Relaxed surfaces of MgCu2Ga3 (P4mm)

Miller indices refer to the conventional cell with roughly a = 4.1 Å, c = 6.0 Å. A slab's termination, or an adsorbate's site, needn't be the most stable one. Unless it was free, the lattice is the bulk crystal's, which may come from another functional.

A (001) slab (6 Cu, 9 Ga and 3 Mg atoms), relaxed in r2SCAN with the first 6 atoms held:
18
Lattice="3.9882 0 0 0 3.9882 0 0 0 29.9576" pbc="T T F"
Ga 1.994 1.994 13.154
Ga 0 0 13.45
Cu 1.994 0 14.97
Cu 0 1.994 14.97
Ga 1.994 1.994 16.527
Mg 0 0 16.804
Ga 1.994 1.994 7.208
Ga 0 0 7.326
Cu 1.994 0 8.988
Cu 0 1.994 8.988
Ga 1.994 1.994 10.504
Mg 0 0 10.823
Ga 1.994 1.994 19.158
Ga 0 0 19.432
Cu 1.994 0 20.925
Cu 0 1.994 20.925
Ga 1.994 1.994 22.5
Mg 0 0 22.818

A (111) slab (10 Cu, 15 Ga and 5 Mg atoms), relaxed in r2SCAN with the first 10 atoms held:
30
Lattice="5.6402 0 0 2.8201 6.6243 0 0 0 25.7689" pbc="T T F"
Ga 2.82 1.416 10.828
Ga 5.64 1.684 10.954
Ga 2.82 4.468 12.264
Mg 5.64 4.719 12.381
Cu 1.41 2.459 12.877
Cu 4.23 2.459 12.877
Ga 5.64 0.216 13.379
Ga 2.82 0.483 13.505
Ga 5.64 3.268 14.815
Mg 2.82 3.518 14.933
Mg 2.82 0.443 7.236
Ga 5.64 0.18 7.276
Cu 4.251 4.86 7.878
Cu 7.03 4.86 7.878
Ga 5.64 2.674 8.169
Ga 2.82 2.9 8.308
Ga 5.64 5.678 9.754
Mg 2.82 5.889 9.928
Cu 4.219 3.626 10.342
Cu 7.061 3.626 10.342
Cu 1.443 1.3 15.433
Cu 4.197 1.3 15.433
Ga 5.64 5.631 15.754
Ga 2.82 5.983 15.933
Ga 2.82 2.027 17.516
Mg 5.64 2.159 17.617
Cu 4.341 6.576 17.8
Cu 6.94 6.576 17.8
Ga 2.82 4.512 18.123
Ga 5.64 4.673 18.534

A (110) slab (20 Cu, 30 Ga and 10 Mg atoms), relaxed in r2SCAN:
60
Lattice="5.6402 0 0 0 11.988 0 0 0 28.4205" pbc="T T F"
Mg 2.315 1.525 8.293
Ga 5.037 1.94 8.275
Cu 5.301 5.766 8.25
Mg 3.325 7.519 8.293
Ga 0.603 7.934 8.275
Cu 0.339 11.76 8.25
Ga 3.452 4.198 8.576
Ga 2.188 10.192 8.576
Ga 0.874 3.826 9.104
Ga 4.766 9.82 9.104
Cu 4.131 0.107 9.91
Cu 1.509 6.101 9.91
Cu 4.013 5.931 10.291
Cu 1.627 11.925 10.291
Mg 0.037 1.917 11.228
Mg 5.603 7.911 11.228
Ga 2.874 1.724 11.332
Ga 2.766 7.718 11.332
Ga 0.049 4.636 11.485
Ga 5.591 10.63 11.485
Ga 2.803 4.232 11.571
Ga 2.837 10.226 11.571
Cu 4.224 0.216 12.838
Cu 1.416 6.21 12.838
Cu 1.367 0.221 12.862
Cu 4.273 6.215 12.862
Ga 5.621 1.843 14.21
Mg 2.808 2.054 14.21
Ga 0.022 4.387 14.21
Ga 2.831 4.684 14.21
Ga 0.019 7.837 14.21
Mg 2.832 8.048 14.21
Ga 5.618 10.381 14.21
Ga 2.81 10.678 14.21
Cu 1.367 0.221 15.558
Cu 4.224 0.216 15.582
Cu 1.416 6.21 15.582
Cu 4.273 6.215 15.558
Ga 2.803 4.232 16.849
Ga 2.837 10.226 16.849
Ga 0.049 4.636 16.935
Ga 5.591 10.63 16.935
Ga 2.874 1.724 17.089
Ga 2.766 7.718 17.089
Mg 0.037 1.917 17.193
Mg 5.603 7.911 17.193
Cu 4.013 5.931 18.13
Cu 1.627 11.925 18.13
Cu 4.131 0.107 18.511
Cu 1.509 6.101 18.511
Ga 0.874 3.826 19.317
Ga 4.766 9.82 19.317
Ga 3.452 4.198 19.845
Ga 2.188 10.192 19.845
Mg 2.315 1.525 20.128
Ga 5.037 1.94 20.146
Mg 3.325 7.519 20.128
Ga 0.603 7.934 20.146
Cu 5.301 5.766 20.17
Cu 0.339 11.76 20.17

A (100) slab (8 Cu, 12 Ga and 4 Mg atoms), relaxed in r2SCAN with the first 12 atoms held:
24
Lattice="3.9882 0 0 0 5.994 0 0 0 28.2787" pbc="T T F"
Cu 0 0.041 11.148
Ga 1.994 1.598 11.148
Ga 1.994 4.219 11.148
Cu 1.994 0.041 13.142
Mg 0 1.874 13.142
Ga 0 4.515 13.142
Cu 0 0.041 15.136
Ga 1.994 1.598 15.136
Ga 1.994 4.219 15.136
Cu 1.994 0.041 17.131
Mg 0 1.874 17.131
Ga 0 4.515 17.131
Ga 1.994 1.351 6.949
Cu 0 5.915 7.199
Ga 1.994 4.111 7.296
Mg 0 1.826 9.05
Cu 1.994 0.004 9.243
Ga 0 4.48 9.187
Ga 1.994 4.142 18.975
Cu 0 5.989 19.112
Ga 1.994 1.62 19.165
Cu 1.994 5.804 20.785
Mg 0 1.618 21.314
Ga 0 4.405 21.254
